Relaxed point defects in CuGaSeS (I212121)

Each is one defect in a periodic cell, named by the atoms that it adds and removes. Nearby atoms may have rearranged, and its site needn't be the most stable one. Unless it was free, the lattice is the bulk crystal's, which may come from another functional.

Cu in place of one Ga atom (Cu13Ga11S12Se12, charge -2), loosely relaxed in r2SCAN:
48
Lattice="-2.7183 -8.215 -5.4107 2.7183 -8.215 5.4107 -10.8731 0 0" pbc="T T T"
Cu -8.123 -6.84 -4.261
Cu -2.717 -6.835 -4.189
Ga -10.864 -9.591 -4.092
Ga -5.449 -9.584 -4.088
Se -6.838 -10.967 -2.695
Se -1.403 -10.963 -2.711
Se -9.439 -8.209 -2.736
Se -4.045 -8.214 -2.691
Se -6.854 -5.467 -2.729
Se -1.398 -5.478 -2.678
Ga -5.36 -12.36 -1.353
Ga -10.873 -12.327 -1.315
Ga -10.901 -6.925 -1.281
Ga -5.406 -6.769 -1.28
Cu -8.149 -9.573 -1.197
Cu -2.7 -9.568 -1.177
Cu -8.174 -4.106 -1.192
Cu -2.773 -4.097 -1.18
S -6.794 -13.659 -0.009
S -1.353 -13.652 0.021
S -9.488 -11.005 -0.004
S -4.084 -10.959 0.009
S -6.793 -8.171 0
S -1.343 -8.197 0.003
S -9.519 -5.526 -0.004
S -4.081 -5.507 0.011
S -6.806 -2.719 0.01
S -1.363 -2.72 0.007
S -4.07 -0.056 -0.021
S -9.534 -0.038 0.025
Cu 0.032 -9.573 1.148
Cu -5.398 -9.53 1.231
Cu -2.707 -6.841 1.217
Cu -5.427 -4.111 1.168
Cu -0.023 -4.132 1.224
Ga -8.143 -12.351 1.325
Ga -2.723 -12.288 1.317
Ga -8.154 -6.846 1.319
Se -6.75 -10.944 2.701
Se -1.311 -10.925 2.694
Se -4.104 -8.167 2.698
Se 1.306 -8.212 2.718
Se -6.74 -5.484 2.72
Se -1.327 -5.51 2.69
Ga -2.796 -9.548 4.045
Ga -8.165 -9.589 4.104
Cu -5.422 -6.884 4.227
Cu -0.028 -6.798 4.223

Cu in place of one Ga atom (Cu13Ga11S12Se12, atomic moments summing to 1.8 μB), relaxed in r2SCAN:
48
Lattice="-2.7183 -8.215 -5.4107 2.7183 -8.215 5.4107 -10.8731 0 0" pbc="T T T"
Cu -8.147 -6.849 -4.233
Cu -2.702 -6.837 -4.19
Ga -10.866 -9.586 -4.092
Ga -5.442 -9.578 -4.091
Se -6.842 -10.965 -2.705
Se -1.419 -10.967 -2.7
Se -9.456 -8.214 -2.714
Se -4.03 -8.212 -2.699
Se -6.865 -5.469 -2.72
Se -1.402 -5.463 -2.681
Ga -5.393 -12.367 -1.354
Ga -10.864 -12.324 -1.308
Ga -10.901 -6.891 -1.288
Ga -5.421 -6.787 -1.304
Cu -8.141 -9.587 -1.203
Cu -2.688 -9.574 -1.184
Cu -8.17 -4.11 -1.174
Cu -2.768 -4.101 -1.188
S -6.8 -13.668 -0.008
S -1.346 -13.656 0.017
S -9.499 -10.977 0.002
S -4.083 -10.97 -0.006
S -6.786 -8.177 -0.003
S -1.347 -8.201 0.007
S -9.521 -5.519 0.007
S -4.085 -5.51 -0.006
S -6.797 -2.705 -0.003
S -1.36 -2.727 0.012
S -9.519 -0.027 0.014
S -4.068 -0.027 -0.008
Cu 0.017 -9.561 1.171
Cu -5.399 -9.546 1.235
Cu -2.736 -6.855 1.222
Cu -0.019 -4.154 1.241
Cu -5.418 -4.112 1.156
Ga -8.141 -12.328 1.319
Ga -2.726 -12.305 1.319
Ga -8.147 -6.851 1.319
Se -6.729 -10.947 2.71
Se -1.315 -10.926 2.696
Se -4.11 -8.16 2.692
Se 1.31 -8.21 2.723
Se -6.727 -5.472 2.697
Se -1.337 -5.549 2.68
Ga -8.158 -9.587 4.102
Ga -2.756 -9.535 4.067
Cu -5.437 -6.877 4.204
Cu -0.021 -6.795 4.215

Cu in place of one Ga atom (Cu13Ga11S12Se12, charge +2, atomic moments summing to 1.7 μB), relaxed in r2SCAN:
48
Lattice="-2.7183 -8.215 -5.4107 2.7183 -8.215 5.4107 -10.8731 0 0" pbc="T T T"
Cu -8.148 -6.848 -4.218
Cu -2.705 -6.84 -4.21
Ga -10.868 -9.578 -4.093
Ga -5.442 -9.573 -4.079
Se -6.847 -10.972 -2.704
Se -1.428 -10.963 -2.702
Se -9.451 -8.215 -2.712
Se -4.018 -8.204 -2.702
Se -6.862 -5.472 -2.706
Se -1.416 -5.463 -2.694
Ga -10.866 -12.317 -1.314
Ga -5.405 -12.347 -1.329
Ga -10.901 -6.879 -1.297
Ga -5.411 -6.784 -1.296
Cu -8.14 -9.587 -1.214
Cu -2.695 -9.58 -1.192
Cu -8.172 -4.116 -1.177
Cu -2.76 -4.105 -1.197
S -6.8 -13.682 -0.009
S -1.356 -13.652 0.008
S -9.498 -10.973 -0.007
S -4.081 -10.956 0.005
S -6.782 -8.179 -0.006
S -1.351 -8.221 0.004
S -9.528 -5.51 0.004
S -4.06 -5.487 0.018
S -6.803 -2.712 0
S -1.361 -2.73 0.018
S -9.514 -0.021 -0.002
S -4.073 -0.021 0.001
Cu 0.016 -9.573 1.183
Cu -5.411 -9.549 1.242
Cu -2.715 -6.865 1.219
Cu -5.424 -4.117 1.165
Ga -8.136 -12.323 1.313
Ga -2.73 -12.305 1.325
Ga -8.147 -6.846 1.313
Cu -0.024 -4.16 1.252
Se -6.723 -10.953 2.71
Se -1.302 -10.93 2.7
Se -4.107 -8.171 2.684
Se 1.301 -8.211 2.715
Se -6.727 -5.472 2.692
Se -1.341 -5.535 2.685
Ga -8.159 -9.59 4.096
Ga -2.752 -9.542 4.087
Cu -5.439 -6.882 4.184
Cu -0.014 -6.808 4.204

Cu in place of one Ga atom (Cu13Ga11S12Se12, charge -1, atomic moments summing to 0.9 μB), loosely relaxed in r2SCAN:
48
Lattice="-2.7183 -8.215 -5.4107 2.7183 -8.215 5.4107 -10.8731 0 0" pbc="T T T"
Cu -8.143 -6.843 -4.244
Cu -2.708 -6.832 -4.197
Ga -10.874 -9.577 -4.094
Ga -5.449 -9.574 -4.092
Se -6.847 -10.955 -2.708
Se -1.41 -10.967 -2.72
Se -9.458 -8.205 -2.72
Se -4.036 -8.207 -2.703
Se -6.862 -5.468 -2.725
Se -1.402 -5.463 -2.683
Ga -5.375 -12.341 -1.362
Ga -10.867 -12.319 -1.316
Ga -10.921 -6.911 -1.28
Ga -5.41 -6.775 -1.295
Cu -8.148 -9.57 -1.201
Cu -2.697 -9.58 -1.197
Cu -8.176 -4.109 -1.187
Cu -2.768 -4.092 -1.182
S -6.791 -13.655 -0.015
S -1.351 -13.646 0.013
S -9.493 -10.987 -0.006
S -4.087 -10.956 -0.001
S -6.786 -8.169 -0.005
S -1.366 -8.208 0.008
S -9.526 -5.525 -0.007
S -4.092 -5.492 0.006
S -6.815 -2.696 -0.007
S -1.358 -2.718 0.009
S -9.522 -0.019 0.002
S -4.074 -0.035 -0.016
Cu 0.02 -9.571 1.153
Cu -5.394 -9.536 1.241
Cu -2.722 -6.819 1.205
Cu -5.441 -4.096 1.153
Cu -0.022 -4.146 1.224
Ga -8.141 -12.334 1.312
Ga -2.729 -12.292 1.312
Ga -8.154 -6.847 1.314
Se -6.738 -10.942 2.697
Se -1.315 -10.924 2.696
Se -4.101 -8.153 2.679
Se 1.302 -8.208 2.718
Se -6.736 -5.473 2.698
Se -1.34 -5.512 2.692
Ga -8.161 -9.585 4.096
Ga -2.776 -9.536 4.051
Cu -5.423 -6.872 4.204
Cu -0.03 -6.795 4.218

Cu in place of one Ga atom (Cu13Ga11S12Se12, charge +1, atomic moments summing to 0.9 μB), relaxed in r2SCAN:
48
Lattice="-2.7183 -8.215 -5.4107 2.7183 -8.215 5.4107 -10.8731 0 0" pbc="T T T"
Cu -8.151 -6.859 -4.214
Cu -2.693 -6.847 -4.182
Ga -10.862 -9.582 -4.084
Ga -5.436 -9.577 -4.085
Se -6.841 -10.967 -2.702
Se -1.416 -10.973 -2.694
Se -9.452 -8.22 -2.697
Se -4.019 -8.216 -2.693
Se -6.865 -5.476 -2.708
Se -1.405 -5.466 -2.671
Ga -5.393 -12.366 -1.35
Ga -10.854 -12.323 -1.299
Ga -10.905 -6.893 -1.28
Ga -5.418 -6.793 -1.299
Cu -8.133 -9.598 -1.2
Cu -2.683 -9.589 -1.183
Cu -8.165 -4.122 -1.16
Cu -2.763 -4.106 -1.182
S -6.794 -13.678 -0.003
S -1.338 -13.666 0.018
S -9.493 -10.975 0.013
S -4.08 -10.974 -0.001
S -6.774 -8.189 0.005
S -1.35 -8.222 0.019
S -9.524 -5.522 0.016
S -4.075 -5.512 0.005
S -6.796 -2.71 0.007
S -1.353 -2.73 0.019
S -9.509 -0.022 0.013
S -4.069 -0.024 0.001
Cu 0.02 -9.57 1.186
Cu -2.738 -6.867 1.219
Cu -0.015 -4.162 1.25
Cu -5.413 -4.121 1.162
Ga -8.135 -12.33 1.325
Ga -2.721 -12.314 1.324
Cu -5.391 -9.563 1.252
Ga -8.14 -6.857 1.319
Se -6.717 -10.959 2.72
Se -1.309 -10.934 2.703
Se -4.107 -8.166 2.695
Se 1.315 -8.214 2.732
Se -1.339 -5.559 2.681
Se -6.718 -5.477 2.695
Ga -8.149 -9.589 4.105
Ga -2.75 -9.542 4.078
Cu -5.434 -6.879 4.201
Cu -0.023 -6.802 4.216
